Relaxed structures from a DFT study of the threading edge (a-type) dislocation in AlN (P63mc)

They can include metastable forms and reference structures, such as a clean host or a free molecule. Learned potentials proposed many of the starting structures, and made any amorphous part.

A clean dipole's atoms and cell (170 Al and 170 N atoms), relaxed in r2SCAN:
340
Lattice="26.4388 0 -0.0004 1.3767 26.9614 -0.0002 0 0 4.9783" pbc="T T T"
Al 20.721 19.008 0.004
Al 23.232 19.042 0
Al 20.213 21.846 0.009
Al 23.773 21.876 0.012
N 8.729 8.889 1.842
N 5.876 9.098 1.821
N 21.996 16.228 1.84
N 18.965 0.171 1.897
N 22.22 0.171 1.897
N 15.694 0.277 1.897
N 25.513 0.275 1.898
N 2.412 0.449 1.896
N 12.39 0.45 1.897
N 9.07 0.631 1.9
N 5.759 0.682 1.904
N 20.58 2.817 1.893
N 23.804 2.849 1.894
N 17.365 2.865 1.894
N 0.634 2.965 1.898
N 14.123 2.985 1.895
N 3.975 3.176 1.891
N 10.828 3.158 1.898
N 7.453 3.37 1.909
N 18.991 5.507 1.889
N 22.138 5.493 1.889
N 15.838 5.594 1.891
N 25.291 5.561 1.89
N 2.014 5.715 1.881
N 12.662 5.741 1.895
N 9.441 5.959 1.901
N 6.277 6.436 1.888
N 20.557 8.189 1.881
N 23.605 8.215 1.881
N 17.516 8.258 1.882
N 26.629 8.338 1.882
N 14.508 8.403 1.882
N 3.156 8.526 1.877
N 11.555 8.593 1.876
N 19.059 10.935 1.874
N 22.04 10.894 1.873
N 25.014 10.989 1.874
N 16.108 11.092 1.878
N 1.504 11.199 1.877
N 13.179 11.281 1.877
N 10.286 11.508 1.867
N 4.341 11.565 1.861
N 7.361 11.679 1.852
N 20.54 13.595 1.864
N 23.488 13.622 1.863
N 17.623 13.775 1.874
N 26.393 13.857 1.873
N 14.706 13.977 1.878
N 2.838 14.154 1.872
N 11.785 14.17 1.875
N 5.822 14.308 1.869
N 8.835 14.316 1.869
N 19.134 16.433 1.866
N 24.853 16.49 1.866
N 16.235 16.664 1.878
N 1.304 16.778 1.875
N 13.296 16.843 1.879
N 4.279 16.951 1.876
N 7.3 17.013 1.876
N 10.321 16.975 1.877
N 20.691 19.104 1.854
N 23.264 19.128 1.853
N 17.873 19.325 1.875
N 26.092 19.393 1.873
N 14.907 19.492 1.881
N 2.647 19.574 1.88
N 11.874 19.622 1.882
N 5.714 19.671 1.882
N 8.801 19.686 1.882
N 20.226 21.817 1.905
N 23.754 21.841 1.904
N 16.853 22.029 1.897
N 27.139 22.08 1.896
N 13.599 22.204 1.893
N 3.98 22.256 1.892
N 7.198 22.334 1.891
N 10.392 22.316 1.891
N 18.664 24.531 1.901
N 21.977 24.45 1.901
N 25.302 24.55 1.901
N 2.212 24.745 1.896
N 15.343 24.72 1.896
N 5.531 24.929 1.897
N 12.053 24.894 1.896
N 8.789 24.985 1.896
Al 21.982 20.651 2.372
Al 18.448 21.059 2.45
Al 18.965 1.976 2.475
Al 22.197 1.974 2.475
Al 15.721 2.078 2.475
Al 25.457 2.071 2.477
Al 2.324 2.223 2.483
Al 12.441 2.247 2.475
Al 9.108 2.443 2.474
Al 5.751 2.511 2.477
Al 20.563 4.615 2.477
Al 23.732 4.646 2.478
Al 17.395 4.664 2.477
Al 0.462 4.754 2.484
Al 14.213 4.782 2.477
Al 10.989 4.954 2.474
Al 7.659 5.202 2.47
Al 19.018 7.302 2.479
Al 22.091 7.287 2.479
Al 15.965 7.392 2.48
Al 25.158 7.355 2.482
Al 1.751 7.501 2.49
Al 12.951 7.536 2.48
Al 10.003 7.728 2.478
Al 4.763 7.788 2.491
Al 7.233 8.052 2.454
Al 20.541 9.976 2.478
Al 23.556 10.001 2.478
Al 17.541 10.052 2.479
Al 26.543 10.129 2.479
Al 14.582 10.205 2.478
Al 3.052 10.35 2.472
Al 11.653 10.394 2.474
Al 8.769 10.647 2.471
Al 5.882 10.783 2.469
Al 19.039 12.715 2.476
Al 22.023 12.667 2.474
Al 25.003 12.768 2.476
Al 16.107 12.89 2.476
Al 1.488 13.001 2.473
Al 13.186 13.083 2.475
Al 4.367 13.32 2.477
Al 10.27 13.287 2.474
Al 7.335 13.423 2.476
Al 20.518 15.354 2.472
Al 23.491 15.382 2.472
Al 17.62 15.565 2.474
Al 26.383 15.648 2.473
Al 14.711 15.778 2.475
Al 2.839 15.931 2.478
Al 11.773 15.959 2.476
Al 5.807 16.078 2.477
Al 8.804 16.086 2.477
Al 21.989 17.955 2.453
Al 19.217 18.215 2.467
Al 24.757 18.272 2.466
Al 16.336 18.462 2.475
Al 1.203 18.564 2.476
Al 13.354 18.636 2.475
Al 4.208 18.732 2.476
Al 7.264 18.794 2.475
Al 10.324 18.758 2.475
Al 25.537 21.12 2.451
Al 2.396 21.345 2.468
Al 15.167 21.268 2.467
Al 11.966 21.407 2.471
Al 5.613 21.453 2.472
Al 8.793 21.471 2.473
Al 20.307 23.616 2.464
Al 23.656 23.635 2.464
Al 16.957 23.816 2.47
Al 27.024 23.86 2.47
Al 3.912 24.043 2.472
Al 13.659 23.994 2.472
Al 7.174 24.126 2.473
Al 10.405 24.11 2.473
Al 18.688 26.34 2.472
Al 21.969 26.267 2.471
Al 25.261 26.353 2.472
Al 2.153 26.533 2.475
Al 15.383 26.515 2.473
Al 5.506 26.73 2.473
Al 12.075 26.694 2.473
Al 8.785 26.792 2.472
Al 3.491 4.82 2.578
N 7.282 8.02 4.316
N 8.771 10.63 4.345
N 5.891 10.761 4.323
N 7.332 13.408 4.35
N 20.508 15.324 4.346
N 23.503 15.353 4.346
N 21.99 17.897 4.309
N 19.213 18.177 4.345
N 24.761 18.239 4.345
N 18.963 1.992 4.383
N 22.197 1.992 4.384
N 15.72 2.097 4.383
N 25.459 2.098 4.385
N 2.336 2.267 4.388
N 12.441 2.27 4.385
N 5.745 2.544 4.399
N 9.106 2.47 4.393
N 20.561 4.623 4.378
N 17.396 4.672 4.378
N 23.729 4.657 4.378
N 0.469 4.772 4.38
N 14.219 4.791 4.379
N 3.62 4.936 4.355
N 11.001 4.963 4.382
N 7.675 5.205 4.39
N 19.017 7.298 4.371
N 22.088 7.285 4.371
N 25.153 7.349 4.371
N 15.97 7.383 4.37
N 1.736 7.486 4.368
N 12.97 7.52 4.367
N 4.732 7.701 4.366
N 10.039 7.7 4.359
N 17.533 10.036 4.366
N 20.537 9.965 4.365
N 23.557 9.99 4.365
N 26.549 10.112 4.365
N 14.576 10.185 4.367
N 3.06 10.32 4.369
N 11.648 10.371 4.365
N 19.026 12.695 4.36
N 22.023 12.651 4.358
N 25.016 12.748 4.359
N 16.092 12.868 4.366
N 1.504 12.977 4.366
N 13.172 13.061 4.367
N 4.382 13.3 4.354
N 10.259 13.27 4.36
N 17.608 15.541 4.361
N 26.396 15.625 4.361
N 14.701 15.757 4.368
N 2.849 15.915 4.363
N 11.763 15.944 4.367
N 5.808 16.068 4.362
N 8.798 16.076 4.362
N 16.343 18.444 4.369
N 1.197 18.551 4.368
N 13.355 18.627 4.373
N 4.203 18.729 4.371
N 7.259 18.793 4.371
N 10.32 18.754 4.372
N 21.986 20.708 4.421
N 18.463 21.066 4.395
N 25.525 21.131 4.393
N 15.177 21.277 4.387
N 2.386 21.359 4.386
N 11.968 21.416 4.382
N 5.608 21.466 4.381
N 8.791 21.481 4.379
N 20.307 23.64 4.389
N 23.657 23.664 4.389
N 16.956 23.839 4.387
N 27.023 23.889 4.386
N 13.657 24.015 4.385
N 3.912 24.07 4.386
N 7.172 24.146 4.383
N 10.401 24.129 4.384
N 21.968 26.287 4.388
N 18.685 26.361 4.387
N 25.262 26.38 4.387
N 15.38 26.541 4.385
N 2.156 26.568 4.386
N 12.07 26.72 4.387
N 5.507 26.762 4.389
N 8.782 26.816 4.388
Al 3.973 3.238 4.95
Al 2.037 5.718 4.944
Al 9.467 5.967 4.944
Al 6.317 6.508 4.93
Al 5.895 9.049 4.939
Al 18.962 0.192 4.962
Al 22.22 0.194 4.962
Al 15.689 0.301 4.962
Al 25.514 0.305 4.962
Al 2.413 0.486 4.961
Al 12.387 0.477 4.962
Al 5.761 0.704 4.96
Al 9.069 0.655 4.961
Al 20.577 2.833 4.962
Al 17.363 2.881 4.962
Al 23.801 2.869 4.961
Al 0.632 2.99 4.956
Al 14.123 3.003 4.96
Al 10.833 3.18 4.958
Al 7.459 3.393 4.956
Al 18.99 5.513 4.962
Al 22.134 5.5 4.963
Al 15.842 5.599 4.96
Al 25.287 5.568 4.96
Al 12.674 5.745 4.955
Al 20.554 8.185 4.965
Al 23.602 8.211 4.966
Al 17.514 8.251 4.965
Al 26.628 8.33 4.967
Al 14.51 8.389 4.964
Al 3.168 8.498 4.961
Al 11.564 8.572 4.963
Al 8.738 8.866 4.952
Al 19.05 10.921 4.966
Al 22.04 10.882 4.967
Al 25.022 10.975 4.967
Al 16.097 11.074 4.965
Al 1.517 11.178 4.965
Al 13.169 11.259 4.964
Al 4.365 11.534 4.962
Al 10.276 11.488 4.961
Al 7.357 11.654 4.958
Al 20.533 13.575 4.966
Al 23.497 13.603 4.966
Al 17.61 13.753 4.964
Al 26.409 13.835 4.964
Al 14.691 13.954 4.965
Al 2.858 14.131 4.965
Al 11.771 14.149 4.965
Al 5.827 14.293 4.962
Al 8.825 14.299 4.964
Al 21.998 16.199 4.961
Al 19.131 16.403 4.963
Al 24.858 16.462 4.963
Al 16.23 16.642 4.967
Al 1.312 16.758 4.967
Al 13.289 16.825 4.968
Al 4.282 16.939 4.967
Al 7.297 17.005 4.966
Al 10.312 16.962 4.968
Al 17.905 19.298 4.973
Al 26.062 19.369 4.973
Al 14.921 19.481 4.971
Al 2.633 19.568 4.971
Al 11.876 19.617 4.969
Al 5.707 19.671 4.968
Al 8.798 19.685 4.968
Al 16.857 22.048 4.969
Al 27.135 22.103 4.969
Al 13.601 22.218 4.966
Al 3.976 22.273 4.966
Al 7.195 22.347 4.965
Al 10.391 22.328 4.965
Al 21.977 24.473 4.964
Al 18.659 24.556 4.964
Al 25.306 24.579 4.964
Al 15.34 24.745 4.964
Al 2.212 24.776 4.964
Al 12.049 24.915 4.964
Al 5.533 24.952 4.963
Al 8.788 25.003 4.963

A clean dipole's atoms and cell (170 Al and 170 N atoms), relaxed in r2SCAN:
340
Lattice="26.6357 0 0.0013 1.4962 26.9745 0.0002 0 0 4.9783" pbc="T T T"
Al 6.495 7.715 0.083
Al 9.443 7.748 0.078
N 6.608 7.669 1.818
N 9.327 7.703 1.813
N 7.965 10.38 1.845
N 21.338 17.577 1.826
N 24.156 17.61 1.83
N 21.259 1.438 1.9
N 18.007 1.499 1.901
N 24.519 1.483 1.901
N 1.211 1.643 1.899
N 14.7 1.668 1.9
N 4.576 1.862 1.901
N 11.356 1.883 1.902
N 7.971 2.093 1.91
N 19.667 4.134 1.896
N 22.859 4.119 1.896
N 16.461 4.228 1.899
N 26.078 4.187 1.899
N 2.716 4.34 1.901
N 13.205 4.388 1.902
N 6.087 4.609 1.909
N 9.848 4.639 1.909
N 21.267 6.811 1.89
N 24.372 6.832 1.89
N 0.83 6.942 1.889
N 18.17 6.878 1.89
N 15.095 7.016 1.891
N 3.862 7.138 1.889
N 12.076 7.202 1.89
N 22.787 9.515 1.882
N 19.758 9.553 1.883
N 25.809 9.595 1.883
N 16.757 9.694 1.885
N 2.148 9.793 1.883
N 13.797 9.893 1.885
N 5.011 10.169 1.869
N 10.928 10.218 1.867
N 21.272 12.221 1.874
N 24.261 12.242 1.874
N 18.306 12.367 1.88
N 27.213 12.439 1.88
N 15.37 12.589 1.885
N 3.475 12.76 1.878
N 12.453 12.832 1.878
N 6.446 12.97 1.87
N 9.476 12.991 1.87
N 22.757 14.873 1.859
N 19.817 15.004 1.87
N 25.689 15.053 1.871
N 16.907 15.284 1.885
N 1.949 15.392 1.882
N 13.964 15.491 1.882
N 4.924 15.597 1.878
N 10.981 15.638 1.879
N 7.951 15.677 1.878
N 18.49 17.964 1.884
N 27.003 18.031 1.885
N 3.362 18.236 1.883
N 15.519 18.159 1.884
N 6.402 18.344 1.883
N 12.512 18.298 1.884
N 9.464 18.364 1.884
N 20.321 20.57 1.858
N 25.186 20.604 1.86
N 1.661 20.838 1.884
N 17.222 20.79 1.885
N 14.137 20.935 1.889
N 4.772 20.974 1.888
N 7.9 21.041 1.889
N 11.025 21.026 1.89
N 22.755 22.969 1.919
N 19.251 23.259 1.903
N 26.269 23.279 1.904
N 2.978 23.506 1.896
N 15.928 23.483 1.897
N 12.68 23.643 1.897
N 6.245 23.657 1.896
N 9.466 23.705 1.896
N 21.102 25.746 1.906
N 24.408 25.746 1.907
N 17.745 25.951 1.901
N 27.785 25.95 1.902
N 4.506 26.164 1.899
N 14.411 26.165 1.899
N 7.831 26.345 1.902
N 11.102 26.345 1.902
Al 19.626 0.599 2.475
Al 22.892 0.597 2.476
Al 16.316 0.772 2.477
Al 26.219 0.768 2.478
Al 2.94 0.979 2.476
Al 12.982 0.984 2.476
Al 6.311 1.187 2.471
Al 9.629 1.188 2.471
Al 21.26 3.247 2.478
Al 18.046 3.308 2.478
Al 24.481 3.29 2.479
Al 1.116 3.433 2.479
Al 14.793 3.461 2.479
Al 4.463 3.654 2.477
Al 11.466 3.679 2.477
Al 7.969 3.946 2.472
Al 19.701 5.938 2.48
Al 22.827 5.921 2.48
Al 16.588 6.031 2.481
Al 25.956 5.987 2.482
Al 2.435 6.128 2.48
Al 13.496 6.181 2.48
Al 5.567 6.387 2.46
Al 10.373 6.424 2.457
Al 21.264 8.607 2.48
Al 24.322 8.627 2.481
Al 0.724 8.742 2.48
Al 18.219 8.678 2.481
Al 15.21 8.823 2.481
Al 3.717 8.952 2.467
Al 12.236 9.021 2.467
Al 6.57 9.339 2.452
Al 9.381 9.371 2.45
Al 19.754 11.342 2.479
Al 22.774 11.299 2.478
Al 25.79 11.384 2.479
Al 16.776 11.496 2.48
Al 2.122 11.596 2.476
Al 13.832 11.706 2.476
Al 5.02 11.93 2.476
Al 10.921 11.978 2.476
Al 7.966 12.106 2.476
Al 21.258 13.992 2.477
Al 24.267 14.012 2.477
Al 18.29 14.157 2.479
Al 27.228 14.229 2.479
Al 15.371 14.4 2.477
Al 3.494 14.547 2.479
Al 12.434 14.618 2.479
Al 6.456 14.736 2.48
Al 9.459 14.756 2.479
Al 22.757 16.61 2.477
Al 19.806 16.769 2.478
Al 25.701 16.817 2.48
Al 16.936 17.094 2.479
Al 1.932 17.19 2.479
Al 13.977 17.287 2.479
Al 4.91 17.38 2.479
Al 10.973 17.422 2.479
Al 7.939 17.457 2.479
Al 18.642 19.767 2.485
Al 26.868 19.828 2.486
Al 3.259 20.023 2.478
Al 15.631 19.955 2.478
Al 6.354 20.132 2.477
Al 12.557 20.09 2.477
Al 9.46 20.153 2.477
Al 20.86 22.3 2.478
Al 24.654 22.327 2.479
Al 1.382 22.605 2.473
Al 17.511 22.562 2.473
Al 14.262 22.725 2.473
Al 4.651 22.761 2.473
Al 7.868 22.833 2.475
Al 11.059 22.82 2.475
Al 22.754 24.848 2.471
Al 19.368 25.05 2.475
Al 26.15 25.066 2.476
Al 2.879 25.288 2.474
Al 16.026 25.269 2.475
Al 12.722 25.443 2.474
Al 6.204 25.455 2.473
Al 9.467 25.507 2.474
Al 21.282 19.218 2.568
Al 24.23 19.252 2.573
N 5.539 6.362 4.348
N 10.404 6.397 4.347
N 6.569 9.356 4.318
N 9.387 9.39 4.315
N 7.968 12.094 4.347
N 22.76 16.587 4.335
N 21.398 19.264 4.302
N 24.117 19.298 4.308
N 19.623 0.622 4.391
N 22.894 0.622 4.391
N 16.314 0.802 4.388
N 26.219 0.803 4.389
N 2.94 1.017 4.389
N 12.981 1.016 4.39
N 6.317 1.221 4.395
N 9.624 1.22 4.395
N 18.045 3.324 4.386
N 21.259 3.262 4.386
N 24.48 3.309 4.386
N 1.112 3.461 4.385
N 14.797 3.484 4.386
N 4.456 3.688 4.392
N 11.474 3.708 4.392
N 7.97 3.998 4.408
N 19.7 5.941 4.379
N 22.825 5.926 4.379
N 16.589 6.032 4.378
N 25.954 5.992 4.379
N 2.428 6.129 4.373
N 13.503 6.177 4.374
N 21.262 8.603 4.373
N 24.323 8.623 4.373
N 0.728 8.731 4.372
N 18.214 8.668 4.374
N 15.206 8.807 4.374
N 3.722 8.936 4.373
N 12.235 9.003 4.373
N 19.745 11.328 4.369
N 22.774 11.29 4.367
N 25.801 11.369 4.369
N 16.761 11.476 4.372
N 2.141 11.575 4.371
N 13.818 11.683 4.374
N 5.036 11.913 4.359
N 10.909 11.962 4.359
N 21.25 13.976 4.359
N 24.279 13.996 4.36
N 18.272 14.135 4.367
N 27.251 14.207 4.368
N 15.355 14.378 4.374
N 3.512 14.528 4.368
N 12.42 14.6 4.369
N 6.464 14.724 4.363
N 9.453 14.745 4.363
N 19.798 16.749 4.356
N 25.714 16.798 4.359
N 16.928 17.074 4.374
N 1.942 17.174 4.372
N 13.968 17.273 4.374
N 4.916 17.372 4.371
N 10.967 17.414 4.372
N 7.939 17.452 4.371
N 18.65 19.765 4.379
N 26.864 19.829 4.379
N 3.26 20.025 4.379
N 15.63 19.951 4.381
N 6.353 20.135 4.378
N 12.555 20.089 4.379
N 9.458 20.155 4.378
N 20.877 22.328 4.398
N 24.639 22.358 4.399
N 1.373 22.627 4.391
N 17.521 22.579 4.392
N 14.265 22.739 4.388
N 4.648 22.78 4.387
N 7.866 22.848 4.385
N 11.059 22.832 4.385
N 22.754 24.874 4.4
N 19.37 25.084 4.391
N 26.149 25.104 4.391
N 2.879 25.323 4.388
N 16.025 25.299 4.389
N 6.206 25.484 4.39
N 9.466 25.529 4.388
N 12.718 25.468 4.39
Al 21.344 17.596 4.94
Al 24.155 17.627 4.942
Al 20.353 20.543 4.946
Al 25.159 20.58 4.95
Al 18.004 1.524 4.963
Al 21.259 1.46 4.964
Al 24.522 1.512 4.963
Al 1.21 1.679 4.963
Al 14.7 1.698 4.964
Al 4.575 1.901 4.964
Al 11.357 1.917 4.964
Al 7.972 2.119 4.96
Al 19.667 4.147 4.964
Al 22.858 4.133 4.965
Al 16.463 4.242 4.963
Al 26.074 4.206 4.963
Al 2.708 4.361 4.962
Al 13.214 4.405 4.962
Al 6.071 4.64 4.967
Al 9.865 4.667 4.967
Al 21.265 6.814 4.967
Al 24.372 6.835 4.967
Al 0.831 6.944 4.967
Al 18.168 6.877 4.966
Al 15.094 7.012 4.967
Al 3.857 7.138 4.974
Al 12.084 7.2 4.974
Al 19.752 9.545 4.969
Al 22.787 9.51 4.969
Al 25.815 9.587 4.97
Al 16.749 9.68 4.968
Al 2.158 9.777 4.969
Al 13.79 9.873 4.968
Al 5.024 10.149 4.968
Al 10.919 10.198 4.967
Al 7.969 10.357 4.966
Al 21.267 12.21 4.969
Al 24.269 12.231 4.97
Al 18.292 12.349 4.968
Al 27.231 12.42 4.969
Al 15.354 12.566 4.967
Al 3.497 12.738 4.967
Al 12.435 12.809 4.968
Al 6.458 12.954 4.966
Al 9.467 12.975 4.966
Al 22.759 14.861 4.966
Al 19.805 14.989 4.966
Al 25.706 15.037 4.966
Al 16.893 15.261 4.965
Al 1.968 15.371 4.965
Al 13.949 15.47 4.969
Al 4.936 15.583 4.967
Al 10.971 15.625 4.968
Al 7.952 15.667 4.967
Al 18.49 17.946 4.956
Al 27.008 18.015 4.957
Al 15.515 18.143 4.97
Al 3.366 18.225 4.969
Al 6.403 18.339 4.969
Al 12.507 18.288 4.97
Al 9.461 18.359 4.969
Al 1.655 20.839 4.97
Al 17.23 20.786 4.969
Al 14.137 20.935 4.97
Al 4.77 20.98 4.97
Al 7.899 21.046 4.969
Al 11.024 21.029 4.969
Al 22.757 23.021 4.962
Al 19.259 23.288 4.966
Al 26.263 23.313 4.968
Al 2.973 23.534 4.968
Al 15.932 23.505 4.968
Al 6.245 23.677 4.967
Al 9.466 23.719 4.967
Al 12.68 23.659 4.967
Al 21.097 25.778 4.961
Al 24.414 25.78 4.961
Al 17.743 25.983 4.966
Al 27.786 25.987 4.966
Al 4.507 26.199 4.966
Al 14.41 26.195 4.966
Al 7.833 26.369 4.964
Al 11.1 26.368 4.964
